Relaxed structures: P6222 NbGe2(10-10) on F-43m SiC(110)

3 cells of NbGe2(10-10) on 8 of SiC(110), with [1-21-3] along [001]; the film is strained by +5.0% and +1.3% in the plane and −1.3% along its normal. The learned potential PET-MAD placed the film on the substrate, for up to three pairs of terminations. DFT then relaxed up to 6 Å on each side of the interface, with the rest of the substrate held and the rest of the film rigid, and the same atoms of each slab alone.

The interface (96 C, 54 Ge, 27 Nb and 96 Si atoms), relaxed in r2SCAN+rVV10:
273
Lattice="0 8.7007 0 -12.3046 0 0 0 0 43.2" pbc="T T F"
C -9.231 1.129 6.545
C -6.155 1.129 6.545
C -3.079 1.129 6.545
C -0.002 1.129 6.545
C -9.231 5.479 6.545
C -6.155 5.479 6.545
C -3.079 5.479 6.545
C -0.002 5.479 6.545
Si -10.77 1.952 6.783
Si -7.694 1.952 6.783
Si -4.618 1.952 6.783
Si -1.542 1.952 6.783
Si -10.77 6.303 6.783
Si -7.694 6.303 6.783
Si -4.618 6.303 6.783
Si -1.542 6.303 6.783
Si -9.23 0.003 8.014
Si -6.154 0.003 8.014
Si -3.077 0.003 8.014
Si -0.001 0.003 8.014
Si -9.23 4.353 8.014
Si -6.154 4.353 8.014
Si -3.077 4.353 8.014
Si -0.001 4.353 8.014
C -10.768 3.291 8.052
C -7.692 3.291 8.052
C -4.616 3.291 8.052
C -1.54 3.291 8.052
C -10.768 7.641 8.052
C -7.692 7.641 8.052
C -4.616 7.641 8.052
C -1.54 7.641 8.052
C -9.23 1.085 9.596
C -6.154 1.085 9.596
C -3.078 1.085 9.596
C -0.002 1.085 9.596
Si -10.768 2.173 9.623
Si -7.692 2.173 9.623
Si -4.616 2.173 9.623
Si -1.539 2.173 9.623
C -9.23 5.435 9.596
C -6.154 5.435 9.596
C -3.078 5.435 9.596
C -0.002 5.435 9.596
Si -10.768 6.523 9.623
Si -7.692 6.523 9.623
Si -4.616 6.523 9.623
Si -1.539 6.523 9.623
Si -9.229 0.003 11.137
Si -6.153 0.003 11.137
Si -3.077 0.003 11.137
Si -0.001 0.003 11.137
C -10.768 3.267 11.141
C -7.692 3.267 11.141
C -4.616 3.267 11.141
C -1.54 3.267 11.141
Si -9.229 4.353 11.137
Si -6.153 4.353 11.137
Si -3.077 4.353 11.137
Si -0.001 4.353 11.137
C -10.768 7.617 11.141
C -7.692 7.617 11.141
C -4.616 7.617 11.141
C -1.54 7.617 11.141
C -9.229 1.088 12.676
C -6.152 1.088 12.676
C -3.076 1.088 12.676
C 0 1.088 12.676
Si -10.767 2.175 12.676
Si -7.69 2.175 12.676
Si -4.614 2.175 12.676
Si -1.538 2.175 12.676
C -9.229 5.438 12.676
C -6.152 5.438 12.676
C -3.076 5.438 12.676
C 0 5.438 12.676
Si -10.767 6.526 12.676
Si -7.69 6.526 12.676
Si -4.614 6.526 12.676
Si -1.538 6.526 12.676
Si -9.229 0 14.214
Si -6.152 0 14.214
Si -3.076 0 14.214
Si 0 0 14.214
C -10.767 3.263 14.214
C -7.69 3.263 14.214
C -4.614 3.263 14.214
C -1.538 3.263 14.214
Si -9.229 4.35 14.214
Si -6.152 4.35 14.214
Si -3.076 4.35 14.214
Si 0 4.35 14.214
C -10.767 7.613 14.214
C -7.69 7.613 14.214
C -4.614 7.613 14.214
C -1.538 7.613 14.214
C -9.229 1.088 15.752
C -6.152 1.088 15.752
C -3.076 1.088 15.752
C 0 1.088 15.752
Si -10.767 2.175 15.752
Si -7.69 2.175 15.752
Si -4.614 2.175 15.752
Si -1.538 2.175 15.752
C -9.229 5.438 15.752
C -6.152 5.438 15.752
C -3.076 5.438 15.752
C 0 5.438 15.752
Si -10.767 6.526 15.752
Si -7.69 6.526 15.752
Si -4.614 6.526 15.752
Si -1.538 6.526 15.752
Si -9.229 0 17.29
Si -6.152 0 17.29
Si -3.076 0 17.29
Si 0 0 17.29
C -10.767 3.263 17.29
C -7.69 3.263 17.29
C -4.614 3.263 17.29
C -1.538 3.263 17.29
Si -9.229 4.35 17.29
Si -6.152 4.35 17.29
Si -3.076 4.35 17.29
Si 0 4.35 17.29
C -10.767 7.613 17.29
C -7.69 7.613 17.29
C -4.614 7.613 17.29
C -1.538 7.613 17.29
C -12.298 1.09 18.831
C -9.235 1.089 18.834
C -6.159 1.102 18.819
C -3.068 1.091 18.826
Si -10.768 2.179 18.846
Si -7.7 2.18 18.838
Si -4.611 2.172 18.826
Si -1.531 2.174 18.825
C -9.233 5.432 18.847
C -6.153 5.436 18.807
C -3.074 5.449 18.799
Si -10.767 6.526 18.85
Si -7.691 6.524 18.823
Si -4.619 6.531 18.815
Si -1.531 6.529 18.831
C -12.302 5.429 18.861
Si -6.155 0.023 20.35
Si -6.147 4.331 20.327
Si -3.075 4.345 20.299
C -7.692 7.625 20.344
C -4.62 7.648 20.323
Si -12.298 0.008 20.371
Si -9.222 0.003 20.373
Si -3.078 0.008 20.366
C -10.769 3.241 20.43
C -1.541 3.247 20.369
C -7.699 3.256 20.394
C -4.605 3.251 20.36
Si -9.236 4.34 20.395
Si -0.002 4.334 20.42
C -10.767 7.616 20.406
C -1.521 7.632 20.365
C -3.072 5.548 21.744
C -6.137 5.466 21.776
Si -4.645 6.563 21.845
C -9.206 1.07 21.941
C -6.139 1.135 21.901
C -3.091 1.052 21.946
C -0.016 1.067 21.937
Si -1.557 2.141 21.919
C -9.239 5.471 21.939
Si -7.667 6.519 21.868
Si -1.526 6.546 21.897
Si -10.759 2.133 21.995
Si -7.674 2.187 21.976
Si -4.586 2.202 21.967
C 0 5.44 21.999
Si -10.777 6.543 21.973
Si -3.084 4.377 23.082
C -1.587 3.289 23.345
Si -6.065 4.463 23.343
Si -6.142 8.645 23.328
C -7.613 3.374 23.423
C -4.541 3.397 23.398
Si -9.175 4.333 23.418
C -7.619 7.535 23.388
C -4.708 7.513 23.42
Si -9.122 8.583 23.418
Si -3.184 8.575 23.449
C -10.732 3.271 23.534
Si -0.035 4.281 23.548
C -1.618 7.544 23.49
C -10.795 7.622 23.53
Si -0.101 8.652 23.47
Nb -6.422 6.572 25.111
Nb -10.712 0.697 25.208
Ge -1.881 6.363 25.177
Nb -2.486 3.617 25.281
Ge -7.256 3.842 25.442
Ge -11.004 6.737 25.393
Ge -6.074 0.581 25.647
Ge -3.129 1.016 25.559
Ge -10.361 3.259 25.63
Ge -0.528 2.058 26.234
Ge -8.54 7.994 26.222
Ge -4.559 5.053 26.302
Nb -0.119 4.819 26.804
Nb -9.026 5.291 26.887
Nb -0.74 8.151 27.003
Nb -8.303 1.907 27.066
Nb -4.847 2.455 27.1
Nb -4.265 7.686 27.066
Ge -6.633 6.464 27.811
Ge -10.693 0.676 27.867
Ge -2.44 3.614 27.915
Ge -2.15 6.251 28.341
Ge -6.232 0.411 28.437
Ge -2.833 0.946 28.403
Ge -10.338 3.348 28.432
Ge -6.95 3.866 28.415
Ge -11.051 6.733 28.366
Nb -8.642 7.954 29.15
Nb -0.429 2.143 29.159
Nb -4.54 5.065 29.175
Ge -8.32 1.94 29.823
Ge -4.88 2.375 29.823
Ge -0.105 4.844 29.782
Ge -8.987 5.27 29.782
Ge -4.2 7.731 29.816
Ge -0.766 8.149 29.796
Ge -10.693 0.697 30.526
Ge -2.489 3.597 30.526
Ge -6.591 6.497 30.526
Nb -6.257 0.445 31.265
Nb -2.826 0.951 31.264
Nb -10.358 3.345 31.265
Nb -6.927 3.851 31.264
Nb -2.155 6.245 31.265
Nb -11.029 6.751 31.264
Ge -0.438 2.146 32.028
Ge -4.54 5.046 32.028
Ge -8.642 7.946 32.028
Ge -8.271 1.871 32.682
Ge -4.905 2.417 32.676
Ge -0.068 4.771 32.682
Ge -9.007 5.317 32.676
Ge -4.169 7.672 32.682
Ge -0.804 8.217 32.676
Nb -10.694 0.698 33.328
Nb -2.491 3.598 33.328
Nb -6.593 6.499 33.328
Ge -6.254 0.474 34.043
Ge -2.82 0.914 34.044
Ge -10.356 3.375 34.043
Ge -6.922 3.814 34.044
Ge -2.153 6.275 34.043
Ge -11.024 6.715 34.044
Ge -0.434 2.143 34.86
Ge -4.535 5.043 34.86
Ge -8.637 7.943 34.86
Nb -8.366 1.891 35.448
Nb -4.814 2.397 35.446
Nb -0.162 4.791 35.448
Nb -8.915 5.297 35.446
Nb -4.264 7.692 35.448
Nb -0.712 8.197 35.446
Ge -10.69 0.69 36.161
Ge -2.486 3.59 36.161
Ge -6.588 6.49 36.161
Ge -6.433 0.514 36.703
Ge -2.639 0.872 36.708
Ge -10.534 3.414 36.703
Ge -6.741 3.772 36.708
Ge -2.331 6.314 36.703
Ge -10.842 6.673 36.708

The strained slab of P6222 NbGe2(10-10) alone (54 Ge and 27 Nb atoms), relaxed in r2SCAN+rVV10:
81
Lattice="0 8.7007 0 -12.3046 0 0 0 0 25.6" pbc="T T F"
Nb -10.707 0.744 7.082
Nb -2.503 3.644 7.081
Nb -6.605 6.545 7.082
Ge -5.994 0.414 7.296
Ge -3.103 1.075 7.294
Ge -10.095 3.314 7.296
Ge -7.204 3.976 7.294
Ge -1.893 6.214 7.296
Ge -11.307 6.875 7.294
Ge -0.45 2.198 8.071
Ge -4.551 5.099 8.071
Ge -8.653 8 8.071
Nb -8.281 1.91 8.819
Nb -4.914 2.485 8.817
Nb -0.079 4.809 8.82
Nb -9.015 5.385 8.817
Nb -4.18 7.71 8.819
Nb -0.812 8.284 8.817
Ge -10.701 0.747 9.672
Ge -2.498 3.647 9.672
Ge -6.599 6.547 9.672
Ge -6.231 0.463 10.168
Ge -2.865 1.029 10.168
Ge -10.333 3.364 10.168
Ge -6.966 3.929 10.168
Ge -2.13 6.263 10.168
Ge -11.068 6.829 10.168
Nb -0.447 2.196 10.959
Nb -4.549 5.096 10.959
Nb -8.651 7.997 10.959
Ge -8.3 1.986 11.613
Ge -4.897 2.406 11.611
Ge -0.096 4.886 11.613
Ge -8.999 5.307 11.611
Ge -4.198 7.787 11.613
Ge -0.796 8.207 11.611
Ge -10.7 0.746 12.338
Ge -2.497 3.646 12.338
Ge -6.598 6.546 12.338
Nb -6.264 0.494 13.077
Nb -2.833 1 13.077
Nb -10.366 3.394 13.077
Nb -6.934 3.9 13.077
Nb -2.163 6.294 13.077
Nb -11.036 6.8 13.077
Ge -0.446 2.194 13.841
Ge -4.547 5.095 13.841
Ge -8.649 7.995 13.841
Ge -8.278 1.92 14.494
Ge -4.913 2.465 14.489
Ge -0.075 4.82 14.494
Ge -9.014 5.366 14.489
Ge -4.177 7.721 14.494
Ge -0.811 8.266 14.489
Nb -10.701 0.747 15.141
Nb -2.498 3.647 15.141
Nb -6.6 6.547 15.141
Ge -6.262 0.523 15.855
Ge -2.828 0.963 15.856
Ge -10.363 3.424 15.855
Ge -6.929 3.863 15.856
Ge -2.16 6.324 15.855
Ge -11.031 6.763 15.856
Ge -0.441 2.192 16.672
Ge -4.543 5.092 16.672
Ge -8.644 7.992 16.672
Nb -8.373 1.94 17.261
Nb -4.821 2.445 17.258
Nb -0.17 4.84 17.261
Nb -8.923 5.346 17.258
Nb -4.271 7.74 17.261
Nb -0.72 8.246 17.258
Ge -10.697 0.739 17.974
Ge -2.494 3.639 17.974
Ge -6.595 6.539 17.974
Ge -6.44 0.563 18.516
Ge -2.647 0.921 18.52
Ge -10.542 3.463 18.516
Ge -6.748 3.821 18.52
Ge -2.339 6.363 18.516
Ge -10.85 6.722 18.52

The interface (96 C, 54 Ge, 27 Nb and 96 Si atoms), relaxed in r2SCAN+rVV10:
273
Lattice="0 8.7007 0 -12.3046 0 0 0 0 43.2" pbc="T T F"
C -9.231 1.129 6.596
C -6.155 1.129 6.596
C -3.079 1.129 6.596
C -0.002 1.129 6.596
C -9.231 5.479 6.596
C -6.155 5.479 6.596
C -3.079 5.479 6.596
C -0.002 5.479 6.596
Si -10.77 1.952 6.834
Si -7.694 1.952 6.834
Si -4.618 1.952 6.834
Si -1.542 1.952 6.834
Si -10.77 6.303 6.834
Si -7.694 6.303 6.834
Si -4.618 6.303 6.834
Si -1.542 6.303 6.834
Si -9.23 0.003 8.066
Si -6.154 0.003 8.066
Si -3.077 0.003 8.066
Si -0.001 0.003 8.066
C -10.768 3.291 8.103
C -7.692 3.291 8.103
C -4.616 3.291 8.103
C -1.54 3.291 8.103
Si -9.23 4.353 8.066
Si -6.154 4.353 8.066
Si -3.077 4.353 8.066
Si -0.001 4.353 8.066
C -10.768 7.641 8.103
C -7.692 7.641 8.103
C -4.616 7.641 8.103
C -1.54 7.641 8.103
C -9.23 1.085 9.648
C -6.154 1.085 9.648
C -3.078 1.085 9.648
C -0.002 1.085 9.648
C -9.23 5.435 9.648
C -6.154 5.435 9.648
C -3.078 5.435 9.648
C -0.002 5.435 9.648
Si -10.768 2.173 9.674
Si -7.692 2.173 9.674
Si -4.616 2.173 9.674
Si -1.539 2.173 9.674
Si -10.768 6.523 9.674
Si -7.692 6.523 9.674
Si -4.616 6.523 9.674
Si -1.539 6.523 9.674
Si -9.229 0.003 11.188
Si -6.153 0.003 11.188
Si -3.077 0.003 11.188
Si -0.001 0.003 11.188
C -10.768 3.267 11.192
C -7.692 3.267 11.192
C -4.616 3.267 11.192
C -1.54 3.267 11.192
Si -9.229 4.353 11.188
Si -6.153 4.353 11.188
Si -3.077 4.353 11.188
Si -0.001 4.353 11.188
C -10.768 7.617 11.192
C -7.692 7.617 11.192
C -4.616 7.617 11.192
C -1.54 7.617 11.192
C -9.229 1.088 12.727
C -6.152 1.088 12.727
C -3.076 1.088 12.727
C 0 1.088 12.727
Si -10.767 2.175 12.727
Si -7.69 2.175 12.727
Si -4.614 2.175 12.727
Si -1.538 2.175 12.727
C -9.229 5.438 12.727
C -6.152 5.438 12.727
C -3.076 5.438 12.727
C 0 5.438 12.727
Si -10.767 6.526 12.727
Si -7.69 6.526 12.727
Si -4.614 6.526 12.727
Si -1.538 6.526 12.727
Si -9.229 0 14.265
Si -6.152 0 14.265
Si -3.076 0 14.265
Si 0 0 14.265
C -10.767 3.263 14.265
C -7.69 3.263 14.265
C -4.614 3.263 14.265
C -1.538 3.263 14.265
Si -9.229 4.35 14.265
Si -6.152 4.35 14.265
Si -3.076 4.35 14.265
Si 0 4.35 14.265
C -10.767 7.613 14.265
C -7.69 7.613 14.265
C -4.614 7.613 14.265
C -1.538 7.613 14.265
C -9.229 1.088 15.803
C -6.152 1.088 15.803
C -3.076 1.088 15.803
C 0 1.088 15.803
Si -10.767 2.175 15.803
Si -7.69 2.175 15.803
Si -4.614 2.175 15.803
Si -1.538 2.175 15.803
C -9.229 5.438 15.803
C -6.152 5.438 15.803
C -3.076 5.438 15.803
C 0 5.438 15.803
Si -10.767 6.526 15.803
Si -7.69 6.526 15.803
Si -4.614 6.526 15.803
Si -1.538 6.526 15.803
Si -9.229 0 17.341
Si -6.152 0 17.341
Si -3.076 0 17.341
Si 0 0 17.341
C -10.767 3.263 17.341
C -7.69 3.263 17.341
C -4.614 3.263 17.341
C -1.538 3.263 17.341
Si -9.229 4.35 17.341
Si -6.152 4.35 17.341
Si -3.076 4.35 17.341
Si 0 4.35 17.341
C -10.767 7.613 17.341
C -7.69 7.613 17.341
C -4.614 7.613 17.341
C -1.538 7.613 17.341
C -9.231 1.087 18.884
C -6.153 1.091 18.866
C -3.076 1.088 18.876
C 0 1.091 18.892
Si -10.769 2.181 18.89
Si -7.695 2.174 18.887
Si -4.613 2.175 18.87
Si -1.54 2.178 18.877
C -9.231 5.438 18.883
C -6.155 5.433 18.875
C -3.075 5.441 18.882
C 0.001 5.437 18.891
Si -10.768 6.53 18.891
Si -7.691 6.524 18.887
Si -4.615 6.52 18.873
Si -1.534 6.528 18.88
Si -12.297 0.009 20.44
C -10.774 3.269 20.435
C -7.702 3.251 20.439
C -4.614 3.261 20.401
C -1.55 3.262 20.409
Si -6.16 4.334 20.407
Si -9.23 4.352 20.423
Si -3.08 4.352 20.421
Si -0.014 4.354 20.442
C -10.765 7.619 20.439
C -7.68 7.608 20.431
C -4.613 7.609 20.403
C -1.534 7.629 20.413
Si -9.222 8.7 20.425
Si -6.152 8.695 20.389
Si -3.077 8.693 20.405
C -6.146 1.077 21.911
C -3.088 1.074 21.947
Si -4.609 2.15 21.917
Si -1.55 2.186 21.947
C -6.133 5.405 21.937
C -9.212 5.479 21.943
Si -4.622 6.506 21.929
C -9.235 1.079 21.978
C -0.009 1.129 22
Si -10.746 2.194 21.992
Si -7.672 2.154 22.009
C -3.079 5.461 21.96
C -0.029 5.479 21.974
Si -10.797 6.517 21.987
Si -7.67 6.516 22
Si -1.559 6.558 21.953
C -1.489 3.344 23.384
C -10.679 3.426 23.4
Si -9.087 4.356 23.415
Si -9.276 8.539 23.411
Si -6.233 8.615 23.372
Si -0.063 0.039 23.525
C -4.512 3.194 23.45
C -7.598 3.264 23.527
Si -6.046 4.263 23.464
Si -12.274 4.429 23.55
Si -3.041 4.374 23.515
C -10.882 7.6 23.495
C -7.726 7.582 23.535
C -4.706 7.559 23.482
C -1.634 7.671 23.491
Si -3.194 8.684 23.489
Ge -5.337 6.116 24.938
Ge -3.945 2.037 25.082
Ge -1.928 6.541 25.125
Ge -1.403 2.638 25.205
Ge -10.587 3.202 25.339
Ge -9.602 0.862 25.42
Ge -6.227 1.062 25.372
Ge -11.558 7.362 25.502
Ge -8.231 5.064 25.656
Nb -3.328 4.651 26.402
Nb -0.084 4.941 26.429
Nb -7.452 7.469 26.413
Nb -11.89 1.28 26.549
Nb -8.048 2.506 26.544
Nb -4.158 7.866 26.543
Ge -5.633 3.416 27.102
Ge -1.891 0.321 27.162
Ge -9.988 6.25 27.26
Ge -9.574 0.101 27.903
Ge -6.13 0.688 27.942
Ge -1.444 3.058 27.927
Ge -5.484 5.979 27.871
Ge -2.055 6.489 27.937
Ge -10.335 3.627 27.979
Nb -7.896 4.859 28.531
Nb -3.779 1.907 28.672
Nb -12.009 7.669 28.665
Ge -11.696 1.634 29.339
Ge -8.196 2.15 29.309
Ge -3.46 4.563 29.329
Ge -0.045 5 29.326
Ge -7.531 7.474 29.31
Ge -4.105 7.9 29.31
Ge -1.755 0.432 29.98
Ge -5.842 3.351 29.975
Ge -9.928 6.234 30.013
Nb -9.61 0.186 30.738
Nb -6.179 0.692 30.738
Nb -1.407 3.086 30.738
Nb -10.281 3.592 30.738
Nb -5.509 5.986 30.738
Nb -2.078 6.492 30.738
Ge -3.792 1.89 31.476
Ge -7.893 4.79 31.476
Ge -11.995 7.69 31.476
Ge -11.609 1.638 32.184
Ge -8.278 2.136 32.178
Ge -3.406 4.538 32.184
Ge -0.075 5.036 32.178
Ge -7.507 7.438 32.184
Ge -4.176 7.936 32.178
Nb -1.743 0.439 32.835
Nb -5.844 3.339 32.835
Nb -9.946 6.24 32.835
Ge -9.603 0.183 33.605
Ge -6.182 0.689 33.599
Ge -1.4 3.084 33.605
Ge -10.284 3.589 33.599
Ge -5.502 5.984 33.605
Ge -2.08 6.49 33.599
Ge -3.795 1.885 34.125
Ge -7.896 4.785 34.125
Ge -11.998 7.686 34.125
Nb -11.661 1.635 34.968
Nb -8.223 2.147 34.962
Nb -3.458 4.535 34.968
Nb -0.02 5.047 34.962
Nb -7.559 7.435 34.968
Nb -4.122 7.948 34.962
Ge -1.739 0.431 35.842
Ge -5.841 3.332 35.842
Ge -9.943 6.232 35.842
Ge -9.73 0.377 36.456
Ge -6.048 0.493 36.465
Ge -1.526 3.277 36.456
Ge -10.149 3.393 36.465
Ge -5.628 6.177 36.456
Ge -1.946 6.293 36.465
Nb -3.791 1.884 36.732
Nb -7.893 4.785 36.732
Nb -11.995 7.685 36.732

The strained slab of P6222 NbGe2(10-10) alone (54 Ge and 27 Nb atoms), relaxed in r2SCAN+rVV10:
81
Lattice="0 8.7007 0 -12.3046 0 0 0 0 25.6" pbc="T T F"
Ge -9.451 0.072 7.074
Ge -6.353 0.867 7.075
Ge -1.25 2.972 7.075
Ge -10.453 3.768 7.076
Ge -5.351 5.872 7.075
Ge -2.25 6.668 7.076
Ge -3.8 1.919 7.577
Ge -7.901 4.819 7.576
Ge -12.002 7.72 7.577
Nb -11.623 1.576 8.314
Nb -8.284 2.264 8.313
Nb -3.42 4.475 8.314
Nb -0.081 5.164 8.313
Nb -7.521 7.375 8.314
Nb -4.183 8.064 8.313
Ge -1.75 0.468 8.976
Ge -5.851 3.369 8.977
Ge -9.952 6.269 8.977
Ge -9.605 0.191 9.707
Ge -6.201 0.745 9.707
Ge -1.401 3.092 9.707
Ge -10.303 3.645 9.708
Ge -5.503 5.992 9.707
Ge -2.1 6.545 9.708
Nb -3.802 1.919 10.451
Nb -7.903 4.819 10.451
Nb -12.005 7.719 10.45
Ge -11.68 1.693 11.077
Ge -8.228 2.144 11.075
Ge -3.477 4.593 11.077
Ge -0.025 5.045 11.075
Ge -7.579 7.493 11.078
Ge -4.127 7.945 11.075
Ge -1.75 0.468 11.793
Ge -5.852 3.368 11.793
Ge -9.954 6.269 11.793
Nb -9.619 0.215 12.521
Nb -6.188 0.721 12.521
Nb -1.416 3.116 12.521
Nb -10.29 3.622 12.521
Nb -5.518 6.016 12.521
Nb -2.087 6.522 12.521
Ge -3.801 1.919 13.259
Ge -7.902 4.819 13.259
Ge -12.004 7.72 13.259
Ge -11.618 1.667 13.967
Ge -8.287 2.166 13.96
Ge -3.415 4.568 13.967
Ge -0.084 5.066 13.96
Ge -7.517 7.468 13.967
Ge -4.186 7.966 13.96
Nb -1.752 0.469 14.618
Nb -5.854 3.369 14.618
Nb -9.955 6.269 14.618
Ge -9.613 0.213 15.388
Ge -6.191 0.719 15.382
Ge -1.409 3.113 15.388
Ge -10.293 3.619 15.382
Ge -5.511 6.013 15.388
Ge -2.09 6.519 15.382
Ge -3.804 1.915 15.908
Ge -7.906 4.815 15.908
Ge -12.007 7.715 15.908
Nb -8.233 2.176 16.744
Nb -0.029 5.077 16.744
Nb -4.131 7.977 16.744
Nb -11.67 1.664 16.75
Nb -3.467 4.565 16.75
Nb -7.568 7.465 16.75
Ge -1.749 0.461 17.625
Ge -5.85 3.361 17.625
Ge -9.952 6.261 17.625
Ge -9.739 0.406 18.239
Ge -6.057 0.522 18.247
Ge -1.536 3.307 18.239
Ge -10.158 3.423 18.247
Ge -5.637 6.207 18.239
Ge -1.955 6.323 18.247
Nb -3.801 1.914 18.515
Nb -7.902 4.814 18.515
Nb -12.004 7.714 18.515
